Relaxed surfaces of RuOs2B6 (Pmmn)

Miller indices refer to the conventional cell with roughly a = 4.7 Å, b = 8.6 Å, c = 4.1 Å. A slab's termination, or an adsorbate's site, needn't be the most stable one. Unless it was free, the lattice is the bulk crystal's, which may come from another functional.

A (130) slab (60 B, 20 Os and 10 Ru atoms), relaxed in r2SCAN:
90
Lattice="4.0625 0 0 0 16.4515 0 0 0 25.1615" pbc="T T F"
B 1.468 1.871 7.304
B 2.597 4.615 7.287
B 1.451 7.323 7.31
B 2.594 10.097 7.304
B 1.466 12.841 7.287
B 2.612 15.549 7.31
Ru 3.434 8.153 7.746
Ru 0.628 16.379 7.746
Os 3.429 2.704 7.755
Os 0.615 5.448 7.751
Os 0.633 10.93 7.755
Os 3.447 13.673 7.751
B 2.608 0.724 7.984
B 1.442 3.475 7.978
B 1.454 8.95 7.984
B 2.621 11.701 7.978
B 2.611 6.203 8.059
B 1.452 14.429 8.059
B 1.474 0.355 9.63
B 2.588 3.095 9.649
B 1.462 5.83 9.647
B 2.589 8.581 9.63
B 1.474 11.321 9.649
B 2.601 14.056 9.647
Os 3.444 1.116 10.153
Ru 0.611 3.857 10.173
Os 3.435 6.611 10.161
Os 0.619 9.342 10.153
Ru 3.452 12.083 10.173
Os 0.627 14.837 10.161
B 1.475 1.907 10.594
B 2.576 4.648 10.602
B 1.465 7.395 10.597
B 2.587 10.133 10.594
B 1.487 12.874 10.602
B 2.598 15.62 10.597
B 2.591 1.566 12.088
B 1.473 4.309 12.098
B 2.569 7.054 12.096
B 1.472 9.792 12.088
B 2.589 12.535 12.098
B 1.494 15.28 12.096
Os 0.626 2.334 12.586
Os 3.437 5.09 12.576
Ru 0.605 7.825 12.581
Os 3.437 10.56 12.586
Os 0.626 13.315 12.576
Ru 3.458 16.05 12.581
B 1.494 0.37 13.065
B 2.589 3.115 13.064
B 1.472 5.858 13.073
B 2.569 8.596 13.065
B 1.473 11.341 13.064
B 2.591 14.083 13.073
B 2.598 0.029 14.564
B 1.487 2.775 14.559
B 2.587 5.517 14.568
B 1.465 8.255 14.564
B 2.576 11.001 14.559
B 1.475 13.742 14.568
Os 0.627 0.812 15.001
Ru 3.452 3.567 14.989
Os 0.619 6.307 15.008
Os 3.435 9.038 15.001
Ru 0.611 11.793 14.989
Os 3.444 14.533 15.008
B 2.601 1.594 15.515
B 1.474 4.329 15.512
B 2.589 7.069 15.531
B 1.462 9.82 15.515
B 2.588 12.555 15.512
B 1.474 15.295 15.531
B 1.452 1.221 17.102
B 2.611 9.447 17.102
B 2.621 3.949 17.183
B 1.454 6.7 17.178
B 1.442 12.175 17.183
B 2.608 14.926 17.178
Os 3.447 1.976 17.411
Os 0.633 4.72 17.406
Ru 3.434 7.496 17.416
Os 0.615 10.202 17.411
Os 3.429 12.946 17.406
Ru 0.628 15.722 17.416
B 2.612 0.1 17.851
B 1.466 2.809 17.874
B 2.594 5.553 17.857
B 1.451 8.326 17.851
B 2.597 11.035 17.874
B 1.468 13.778 17.857
